Relaxed surfaces of MgIn2Se4 (R-3m)

Miller indices refer to the conventional cell with roughly a = 4.1 Å, c = 40.5 Å. A slab's termination, or an adsorbate's site, needn't be the most stable one. Unless it was free, the lattice is the bulk crystal's, which may come from another functional.

A (0001) slab (2 In, 1 Mg and 4 Se atoms), relaxed in r2SCAN+rVV10:
7
Lattice="4.0668 0 0 -2.0334 3.5219 0 0 0 24.4682" pbc="T T F"
Se 0 0 7.163
In 2.033 1.174 8.382
Se 2.033 1.174 10.883
Mg 0 0 12.234
Se 0 2.348 13.585
In 0 2.348 16.086
Se 0 0 17.305

A (0001) slab (4 In, 2 Mg and 8 Se atoms), relaxed in r2SCAN+rVV10 with the first 8 atoms held:
14
Lattice="4.0668 0 0 -2.0334 3.5219 0 0 0 37.7334" pbc="T T F"
Mg 0 0 12.234
Se 0 2.348 13.585
In 0 2.348 16.084
Se 0 0 17.298
Se 0 2.348 20.435
In 0 0 21.649
Se 0 0 24.148
Mg 0 2.348 25.499
Se 0 0 7.163
In 2.033 1.174 8.382
Se 2.033 1.174 10.883
Se 2.033 1.174 26.851
In 2.033 1.174 29.351
Se 0 2.348 30.57
